Relaxed structures from a DFT study of a Si dangling bond (backed by two O and one Si) near the interface of SiO2 on Si(110)

They can include metastable forms and reference structures, such as a clean host or a free molecule. Learned potentials proposed many of the starting structures, and made any amorphous part.

A reaction's end (H7O73Si152, net moment 1 μB), relaxed in r2SCAN:
232
Lattice="10.8886 0 0 0 11.5491 0 -0.1241 0.8352 31.0585" pbc="T T T"
Si 1.527 4.095 0.529
Si 1.507 0.314 0.608
Si 7.932 2.156 0.621
Si 7.965 6.079 0.636
Si 2.87 6.044 0.678
Si 1.441 7.896 0.669
Si 2.73 9.866 0.699
Si 6.634 0.206 0.83
Si 2.912 2.198 0.761
Si 6.678 4.13 0.843
Si 8.076 9.924 0.803
Si 6.694 8.033 0.855
Si 9.508 2.196 2.427
Si 0.034 4.112 2.429
Si 9.525 6.037 2.445
Si 0.019 0.295 2.487
Si 0 7.955 2.548
Si 9.548 9.905 2.617
Si 4.075 6.038 2.695
Si 3.998 9.881 2.688
Si 5.351 0.246 2.759
Si 4.056 2.204 2.784
Si 5.405 4.116 2.777
Si 5.387 7.991 2.771
Si 8.189 2.191 4.444
Si 1.298 0.278 4.501
Si 1.292 4.122 4.469
Si 8.193 6.038 4.452
Si 1.302 7.96 4.528
Si 6.821 0.267 4.571
Si 2.641 2.202 4.613
Si 6.839 4.117 4.592
Si 2.658 6.039 4.554
Si 6.833 7.966 4.595
Si 2.64 9.893 4.575
Si 8.185 9.896 4.552
Si 10.858 0.27 6.449
Si 9.502 2.191 6.413
Si 10.853 4.121 6.419
Si 9.499 6.045 6.423
Si 5.428 0.272 6.474
Si 4.061 2.198 6.488
Si 5.436 4.118 6.484
Si 4.061 6.038 6.456
Si 5.428 7.965 6.487
Si 10.858 7.964 6.467
Si 4.059 9.893 6.465
Si 9.509 9.893 6.486
Si 8.138 2.193 8.347
Si 1.339 4.119 8.349
Si 1.347 0.268 8.372
Si 6.776 0.268 8.398
Si 2.703 2.196 8.403
Si 6.779 4.118 8.406
Si 2.708 6.041 8.382
Si 8.134 6.046 8.355
Si 1.348 7.965 8.385
Si 6.772 7.968 8.417
Si 2.709 9.892 8.399
Si 8.135 9.892 8.397
Si 4.057 2.193 10.326
Si 9.505 2.191 10.27
Si -0.027 4.122 10.273
Si 5.419 4.119 10.327
Si 4.061 6.044 10.312
Si 9.503 6.048 10.275
Si -0.014 7.967 10.313
Si 5.421 7.97 10.347
Si 4.058 9.891 10.337
Si 9.511 9.888 10.308
Si -0.021 11.815 10.297
Si 5.417 11.816 10.32
Si 2.68 2.192 12.233
Si 8.142 2.189 12.195
Si 1.331 4.127 12.203
Si 6.788 4.12 12.239
Si 2.7 6.047 12.229
Si 8.147 6.049 12.204
Si 8.159 9.89 12.235
Si 1.33 11.809 12.234
Si 6.789 11.805 12.229
Si 1.336 7.97 12.256
Si 6.786 7.978 12.274
Si 2.699 9.893 12.268
Si 4.069 2.176 14.128
Si 9.522 2.187 14.097
Si -0.025 4.118 14.125
Si 4.083 6.062 14.137
Si 9.5 6.053 14.124
Si 5.419 11.815 14.144
Si 5.412 4.106 14.155
Si -0.02 7.969 14.193
Si 5.418 7.987 14.21
Si 4.038 9.897 14.221
Si 9.499 9.884 14.173
Si -0.022 11.809 14.165
Si 8.212 2.195 16.028
Si 1.456 4.099 15.958
Si 8.075 6.045 15.992
Si 2.714 6.059 16.034
Si 2.769 2.158 16.07
Si 6.784 4.088 16.064
Si 8.08 9.899 16.058
Si 1.322 11.841 16.109
Si 6.788 11.85 16.052
Si 1.298 7.96 16.163
Si 6.706 7.981 16.194
Si 2.668 9.891 16.174
Si 9.5 5.931 17.816
Si 9.632 2.319 17.934
Si 0.171 4.182 17.86
Si 4.118 2.174 18.014
Si 5.451 4.104 18.02
Si 4.026 5.979 17.975
Si 10.679 7.955 18.017
Si 9.416 9.955 17.965
Si -0.048 11.811 18.048
Si 5.461 11.793 17.99
Si 5.282 7.933 18.159
Si 3.998 9.973 18.152
O 8.583 2.754 19.136
O 8.584 5.509 19.132
H 3.214 2.172 19.204
O 1.001 4.319 19.295
O 3.085 5.942 19.325
O 6.426 11.699 19.322
O 6.364 4.126 19.404
O 8.533 10.086 19.359
O 0.86 11.591 19.407
O 3.156 10.309 19.542
O 6.085 7.666 19.595
Si 7.951 4.133 19.716
Si 1.895 5.317 20.214
Si 0.292 7.918 20.301
Si 7.426 10.845 20.256
Si 1.788 10.656 20.356
O 1.12 9.239 20.748
O 1.015 6.542 20.794
H 9.864 7.979 20.963
Si 6.099 8.183 21.122
O 6.657 9.703 21.107
O 8.294 4.117 21.271
O 8.071 11.902 21.293
O 2.495 4.499 21.458
O 1.976 11.459 21.736
O 4.615 8.224 21.787
O 6.967 7.199 22.095
H 10.22 10.543 22.284
O 3.11 2.097 22.386
O 4.953 3.991 22.364
Si 3.359 3.688 22.528
Si 8.737 4.6 22.727
Si 7.697 0.84 22.79
O 6.598 2.016 22.79
O 9.185 6.165 22.794
Si 2.09 0.974 22.945
O 9.984 3.73 23.243
Si 8.092 7.265 23.278
O 0.71 1.685 23.411
Si 6.086 3.421 23.388
Si 4.436 8.338 23.394
O 8.406 8.859 23.449
O 9.027 1.296 23.557
O 7.379 4.374 23.603
O 7.024 11.168 23.573
O 3.188 9.271 23.771
Si 10.219 2.295 23.961
O 4.123 6.86 24.002
O 5.808 8.934 24.034
O 2.935 4.06 24.057
Si 7.222 9.713 24.198
O 2.675 11.769 24.257
O 0.772 10.066 24.632
H 0.35 9.205 24.665
O 5.345 3.28 24.832
O 7.824 6.839 24.84
Si 2.372 10.258 24.765
Si 3.895 3.8 25.347
Si 3.611 6.697 25.535
O 10.139 2.533 25.57
O 2.006 6.961 25.627
O 7.591 9.918 25.759
O 10.291 7.163 25.908
O 9.086 4.882 26.125
O 3.999 5.233 26.105
Si 8.814 6.476 26.073
H 6.691 0.71 26.285
O 3.259 2.678 26.302
O 2.855 10.016 26.297
O 4.371 7.845 26.369
Si 9.472 3.434 26.739
Si 0.81 7.026 26.71
Si 6.772 10.887 26.785
O 5.302 10.283 26.967
Si 4.069 9.275 27.067
O 8.132 2.795 27.399
O 8.14 7.037 27.427
O 1.373 1.293 27.572
Si 2.65 2.266 27.727
O 0.883 5.736 27.652
O 1.021 8.286 27.686
O 10.479 3.57 28.004
O 7.479 10.859 28.239
O 9.865 12.015 28.346
O 2.18 3.612 28.504
O 9.69 9.412 28.495
O 3.741 1.467 28.622
Si 0.8 4.45 28.604
O 3.854 8.892 28.629
O 7.375 4.947 28.703
Si 0.542 12.11 28.746
O 5.929 2.83 28.845
Si 7.451 3.349 28.764
Si 7.416 6.546 28.779
O 5.907 7.138 28.858
Si 0.364 9.167 28.852
O 1.116 10.602 28.919
Si 8.936 10.793 28.884
Si 4.759 7.988 29.629
Si 4.808 2.044 29.689
O 8.302 2.906 30.085
O 0.563 4.869 30.149
O 8.295 6.978 30.085
O 0.674 1.323 30.173
O 0.478 8.496 30.315
O 3.764 6.987 30.428
O 5.532 0.88 30.545
O 8.862 10.873 30.492
O 5.516 8.99 30.645
H 3.546 10.7 30.615
O 4.012 3.025 30.702
H 5.594 5.028 30.771

A reaction's end (H7O73Si152, net moment 1 μB), relaxed in HSE06:
232
Lattice="10.8886 0 0 0 11.5491 0 -0.1241 0.8352 31.0585" pbc="T T T"
Si 1.53 4.089 0.545
Si 1.516 0.311 0.639
Si 7.935 2.161 0.647
Si 2.871 6.043 0.692
Si 7.965 6.081 0.651
Si 1.444 7.896 0.693
Si 2.734 9.863 0.733
Si 2.917 2.197 0.786
Si 8.066 9.928 0.819
Si 6.631 0.214 0.852
Si 6.68 4.133 0.867
Si 6.691 8.032 0.873
Si 9.51 2.197 2.448
Si 0.034 4.112 2.441
Si 0.018 0.295 2.507
Si 9.525 6.036 2.458
Si -0.002 7.955 2.563
Si 9.548 9.905 2.626
Si 4.076 6.037 2.709
Si 4.002 9.88 2.714
Si 5.351 0.248 2.781
Si 4.062 2.206 2.804
Si 5.408 4.119 2.798
Si 5.386 7.989 2.789
Si 1.299 0.278 4.514
Si 8.19 2.192 4.458
Si 1.292 4.124 4.478
Si 8.194 6.038 4.462
Si 1.303 7.96 4.537
Si 6.826 0.267 4.585
Si 2.639 2.203 4.624
Si 6.844 4.118 4.608
Si 2.657 6.04 4.563
Si 6.836 7.966 4.606
Si 2.639 9.893 4.592
Si 8.187 9.896 4.56
Si 9.505 2.192 6.421
Si 10.853 4.122 6.425
Si 9.502 6.046 6.428
Si 5.428 0.272 6.48
Si 10.858 0.27 6.457
Si 4.062 2.199 6.494
Si 5.436 4.119 6.492
Si 4.063 6.038 6.461
Si 5.429 7.965 6.493
Si 10.858 7.964 6.472
Si 4.062 9.894 6.474
Si 9.511 9.893 6.491
Si 8.138 2.194 8.349
Si 1.341 4.12 8.35
Si 1.349 0.268 8.375
Si 6.778 0.269 8.4
Si 2.703 2.196 8.403
Si 6.781 4.118 8.409
Si 2.708 6.041 8.383
Si 8.134 6.046 8.355
Si 1.35 7.966 8.382
Si 6.774 7.968 8.419
Si 2.71 9.892 8.402
Si 8.135 9.892 8.398
Si 4.058 2.193 10.322
Si 9.507 2.191 10.266
Si -0.026 4.122 10.27
Si 5.418 4.118 10.323
Si 4.063 6.044 10.309
Si 9.505 6.049 10.269
Si -0.014 7.967 10.304
Si 5.421 7.97 10.346
Si 4.061 9.891 10.334
Si 9.512 9.888 10.304
Si -0.021 11.815 10.295
Si 5.417 11.817 10.317
Si 2.679 2.192 12.223
Si 8.142 2.189 12.186
Si 1.333 4.128 12.195
Si 6.789 4.12 12.23
Si 2.7 6.048 12.221
Si 8.146 6.049 12.193
Si 1.339 7.971 12.239
Si 8.159 9.89 12.228
Si 1.332 11.808 12.227
Si 6.791 11.805 12.221
Si 6.787 7.977 12.269
Si 2.7 9.893 12.259
Si 4.072 2.176 14.111
Si 9.526 2.187 14.08
Si -0.026 4.12 14.112
Si 5.412 4.108 14.14
Si 4.083 6.063 14.127
Si 9.502 6.056 14.105
Si 5.42 11.814 14.131
Si -0.019 7.969 14.167
Si 5.419 7.988 14.202
Si 4.038 9.895 14.209
Si 9.5 9.882 14.162
Si -0.023 11.807 14.153
Si 1.46 4.102 15.94
Si 2.768 2.158 16.045
Si 8.218 2.193 16.008
Si 6.796 4.088 16.036
Si 8.078 6.05 15.971
Si 2.71 6.064 16.02
Si 8.081 9.894 16.046
Si 6.795 11.848 16.031
Si 1.285 7.959 16.136
Si 1.325 11.84 16.09
Si 6.704 7.979 16.187
Si 2.659 9.886 16.151
Si 0.174 4.186 17.84
Si 9.5 5.93 17.796
Si 9.642 2.32 17.908
Si 4.124 2.174 17.977
Si 5.464 4.097 17.985
Si 4.031 5.967 17.956
Si 10.66 7.959 18
Si 9.409 9.965 17.959
Si -0.043 11.811 18.028
Si 5.456 11.79 17.957
Si 3.989 9.976 18.122
Si 5.27 7.932 18.151
O 8.597 2.748 19.111
O 8.578 5.496 19.098
H 3.228 2.179 19.17
O 0.992 4.326 19.279
O 3.111 5.888 19.314
O 6.401 11.69 19.299
O 6.372 4.106 19.368
O 8.531 10.12 19.351
O 0.851 11.586 19.393
O 3.157 10.336 19.511
O 6.055 7.677 19.594
Si 7.955 4.121 19.686
Si 1.905 5.301 20.199
Si 7.406 10.857 20.24
Si 0.312 7.917 20.28
Si 1.795 10.665 20.335
O 1.162 9.227 20.713
O 1.06 6.555 20.771
Si 6.087 8.193 21.119
O 6.654 9.706 21.089
O 8.3 4.111 21.239
O 8.026 11.925 21.28
O 2.467 4.48 21.456
O 1.968 11.464 21.717
O 4.61 8.244 21.796
H 10.071 10.736 21.998
O 6.949 7.212 22.096
O 3.079 2.093 22.393
O 4.922 3.984 22.355
Si 3.333 3.68 22.529
H 10.376 10.446 22.609
Si 8.72 4.607 22.695
Si 7.665 0.848 22.782
O 6.559 2.013 22.796
O 9.165 6.172 22.755
Si 2.054 0.971 22.935
O 9.959 3.742 23.238
Si 8.08 7.265 23.272
O 0.67 1.682 23.39
Si 6.062 3.428 23.374
Si 4.433 8.351 23.401
O 8.394 8.853 23.449
O 8.988 1.321 23.547
O 7.353 4.386 23.556
O 7.014 11.164 23.562
O 3.197 9.295 23.781
Si 10.189 2.305 23.95
O 4.101 6.88 24.007
O 5.808 8.931 24.041
O 2.921 4.057 24.058
Si 7.218 9.715 24.193
O 2.622 11.77 24.254
O 0.776 10.023 24.668
O 5.337 3.302 24.825
O 7.843 6.827 24.834
H 0.378 9.16 24.779
Si 2.37 10.26 24.78
Si 3.886 3.808 25.344
Si 3.598 6.706 25.54
O 10.116 2.538 25.56
O 1.997 6.965 25.651
O 7.595 9.933 25.747
O 10.29 7.153 25.94
O 9.075 4.879 26.139
O 3.988 5.24 26.096
Si 8.811 6.471 26.084
H 6.677 0.714 26.28
O 3.262 2.685 26.305
O 2.878 10.032 26.305
O 4.363 7.846 26.376
Si 9.473 3.435 26.745
Si 0.808 7.027 26.739
Si 6.781 10.894 26.781
O 5.323 10.271 26.981
Si 4.082 9.277 27.077
O 8.145 2.799 27.431
O 8.125 7.031 27.432
O 1.395 1.291 27.603
Si 2.665 2.273 27.735
O 0.893 5.75 27.691
O 1.014 8.294 27.704
O 10.499 3.577 27.99
O 7.506 10.878 28.222
O 9.889 12.018 28.377
O 2.191 3.619 28.504
O 9.699 9.422 28.527
O 3.767 1.489 28.624
Si 0.81 4.449 28.615
O 3.869 8.892 28.636
O 7.384 4.95 28.726
Si 7.466 3.355 28.794
Si 7.414 6.546 28.793
Si 0.564 12.108 28.775
O 5.947 2.839 28.882
O 5.905 7.129 28.876
Si 0.37 9.172 28.877
O 1.13 10.6 28.943
Si 8.944 10.804 28.898
Si 4.761 7.985 29.643
Si 4.816 2.057 29.71
O 8.313 2.922 30.117
O 8.287 6.979 30.1
O 0.697 1.313 30.201
O 0.575 4.847 30.164
O 0.49 8.503 30.337
O 3.759 6.995 30.443
O 8.833 10.883 30.501
O 5.53 0.893 30.571
O 4.006 3.026 30.718
O 5.519 8.979 30.661
H 3.552 10.698 30.651
H 5.594 5.023 30.798

A reaction's end (H7O73Si152, net moment 1 μB), relaxed in HSE06:
232
Lattice="10.8886 0 0 0 11.5491 0 -0.1241 0.8352 31.0585" pbc="T T T"
Si 1.529 4.097 0.544
Si 1.511 0.314 0.64
Si 7.931 2.164 0.651
Si 2.871 6.049 0.691
Si 7.961 6.084 0.652
Si 1.443 7.9 0.692
Si 2.731 9.867 0.734
Si 2.912 2.201 0.785
Si 8.062 9.93 0.82
Si 6.627 0.216 0.854
Si 6.677 4.136 0.869
Si 6.686 8.035 0.872
Si 9.509 2.201 2.449
Si 0.033 4.117 2.441
Si 0.016 0.298 2.508
Si 9.523 6.04 2.458
Si -0.004 7.958 2.563
Si 9.546 9.909 2.626
Si 4.076 6.041 2.709
Si 4 9.884 2.715
Si 5.348 0.251 2.782
Si 4.06 2.21 2.803
Si 5.406 4.122 2.8
Si 5.385 7.993 2.789
Si 1.299 0.281 4.515
Si 8.191 2.196 4.459
Si 1.291 4.128 4.477
Si 8.194 6.042 4.462
Si 1.303 7.964 4.537
Si 6.826 0.271 4.585
Si 2.639 2.207 4.624
Si 6.844 4.121 4.608
Si 2.657 6.044 4.562
Si 6.836 7.97 4.605
Si 2.639 9.897 4.594
Si 8.187 9.899 4.56
Si 9.506 2.195 6.421
Si 10.854 4.126 6.426
Si 9.503 6.05 6.427
Si 5.43 0.276 6.481
Si 10.859 0.274 6.457
Si 4.064 2.203 6.492
Si 5.437 4.122 6.492
Si 4.064 6.042 6.46
Si 5.43 7.969 6.493
Si 10.86 7.968 6.473
Si 4.063 9.897 6.475
Si 9.513 9.896 6.49
Si 1.345 4.123 8.349
Si 1.352 0.271 8.372
Si 6.78 0.273 8.401
Si 2.706 2.2 8.401
Si 8.141 2.198 8.35
Si 6.783 4.123 8.408
Si 2.711 6.045 8.383
Si 8.137 6.051 8.353
Si 1.354 7.97 8.384
Si 6.776 7.971 8.42
Si 2.713 9.895 8.404
Si 8.137 9.895 8.396
Si 4.062 2.197 10.318
Si 9.513 2.195 10.265
Si -0.021 4.127 10.269
Si 5.422 4.122 10.322
Si 4.066 6.048 10.309
Si 9.51 6.053 10.265
Si -0.009 7.972 10.307
Si 5.425 7.973 10.348
Si 4.064 9.894 10.337
Si 9.516 9.892 10.301
Si -0.016 11.817 10.292
Si 5.421 11.82 10.319
Si 2.684 2.195 12.217
Si 8.147 2.192 12.184
Si 1.339 4.13 12.194
Si 6.796 4.124 12.225
Si 2.705 6.053 12.224
Si 8.152 6.052 12.186
Si 1.342 7.974 12.246
Si 8.164 9.893 12.223
Si 1.338 11.811 12.222
Si 6.798 11.808 12.221
Si 6.792 7.98 12.271
Si 2.706 9.895 12.265
Si 4.083 2.18 14.097
Si 9.528 2.189 14.082
Si -0.021 4.12 14.112
Si 5.416 4.112 14.131
Si 4.089 6.068 14.129
Si 9.508 6.053 14.097
Si -0.017 11.813 14.146
Si 5.426 11.817 14.132
Si -0.018 7.972 14.174
Si 5.432 7.991 14.211
Si 4.048 9.897 14.214
Si 9.506 9.891 14.154
Si 1.472 4.096 15.933
Si 2.787 2.16 16.032
Si 8.215 2.198 16.009
Si 6.789 4.089 16.031
Si 8.077 6.044 15.952
Si 2.712 6.064 16.02
Si 8.087 9.911 16.034
Si 6.787 11.854 16.044
Si 1.285 7.961 16.143
Si 1.346 11.848 16.07
Si 6.724 7.986 16.2
Si 2.667 9.888 16.158
Si 0.2 4.153 17.839
Si 9.502 5.858 17.76
Si 9.643 2.317 17.905
Si 9.426 10.043 17.929
Si 4.124 2.176 17.977
Si 5.463 4.097 17.986
Si 4.033 5.973 17.957
Si 10.554 7.964 18.018
Si 5.454 11.791 17.983
Si -0.006 11.852 18.003
Si 3.988 9.97 18.142
Si 5.282 7.932 18.152
H 8.958 7.798 18.323
O 8.607 2.704 19.129
O 8.614 5.436 19.084
H 3.215 2.191 19.16
O 1.007 4.322 19.277
O 3.098 5.923 19.307
O 8.572 10.203 19.33
O 6.398 11.706 19.329
O 6.383 4.088 19.361
O 0.889 11.638 19.366
O 3.137 10.293 19.53
O 6.067 7.661 19.591
Si 7.964 4.084 19.689
Si 1.892 5.331 20.191
Si 7.432 10.876 20.244
Si 0.22 7.923 20.294
Si 1.765 10.665 20.322
O 1.012 6.571 20.73
O 1.042 9.267 20.666
H 9.842 7.962 21.038
Si 6.117 8.187 21.112
O 6.704 9.691 21.067
O 8.288 4.099 21.245
O 8.057 11.915 21.307
O 2.466 4.534 21.46
O 1.923 11.438 21.723
O 4.643 8.247 21.792
O 6.979 7.204 22.086
O 3.022 2.103 22.334
O 4.909 3.95 22.347
Si 3.312 3.68 22.511
Si 8.703 4.58 22.707
Si 7.667 0.824 22.806
O 6.568 1.995 22.811
O 9.168 6.137 22.786
Si 2.038 0.965 22.922
O 9.928 3.695 23.244
Si 8.096 7.254 23.276
O 0.657 1.655 23.411
Si 6.047 3.407 23.375
Si 4.455 8.344 23.397
O 8.421 8.844 23.448
O 8.986 1.263 23.598
O 7.329 4.375 23.56
O 6.995 11.134 23.557
O 3.231 9.305 23.767
Si 10.177 2.272 23.974
O 2.906 4.035 24.046
O 4.093 6.875 23.994
O 5.837 8.89 24.05
Si 7.237 9.693 24.197
O 2.662 11.786 24.23
H 0.396 9.189 24.643
O 0.8 10.055 24.615
O 5.318 3.284 24.823
O 7.837 6.829 24.839
Si 2.394 10.275 24.754
Si 3.868 3.798 25.335
Si 3.587 6.704 25.526
O 10.116 2.53 25.58
O 1.987 6.969 25.634
O 7.617 9.926 25.747
O 10.283 7.148 25.94
O 9.066 4.874 26.137
O 3.971 5.235 26.079
Si 8.806 6.467 26.087
H 6.693 0.706 26.274
O 3.244 2.684 26.306
O 2.883 10.039 26.285
O 4.352 7.841 26.366
Si 0.805 7.032 26.731
Si 9.468 3.435 26.754
Si 6.79 10.885 26.774
O 5.331 10.261 26.954
Si 4.082 9.277 27.06
O 8.141 2.798 27.438
O 8.122 7.028 27.435
O 1.385 1.294 27.608
Si 2.656 2.275 27.739
O 0.901 5.754 27.683
O 1.013 8.298 27.697
O 10.491 3.59 27.999
O 7.501 10.867 28.223
O 9.881 12.015 28.379
O 2.185 3.621 28.509
O 9.697 9.418 28.529
O 3.76 1.491 28.625
Si 0.809 4.459 28.616
O 3.874 8.902 28.624
O 7.376 4.951 28.731
Si 7.46 3.356 28.799
Si 7.409 6.547 28.796
Si 0.556 12.108 28.778
O 5.941 2.839 28.884
O 5.902 7.133 28.875
Si 0.37 9.172 28.874
O 1.126 10.601 28.943
Si 8.94 10.799 28.9
Si 4.758 7.994 29.637
Si 4.81 2.057 29.712
O 8.308 2.924 30.121
O 8.283 6.982 30.102
O 0.687 1.312 30.205
O 0.575 4.862 30.163
O 0.493 8.502 30.334
O 3.753 7.008 30.437
O 8.828 10.879 30.502
O 5.524 0.895 30.573
O 4.002 3.029 30.719
O 5.516 8.985 30.658
H 3.548 10.702 30.651
H 5.589 5.027 30.8
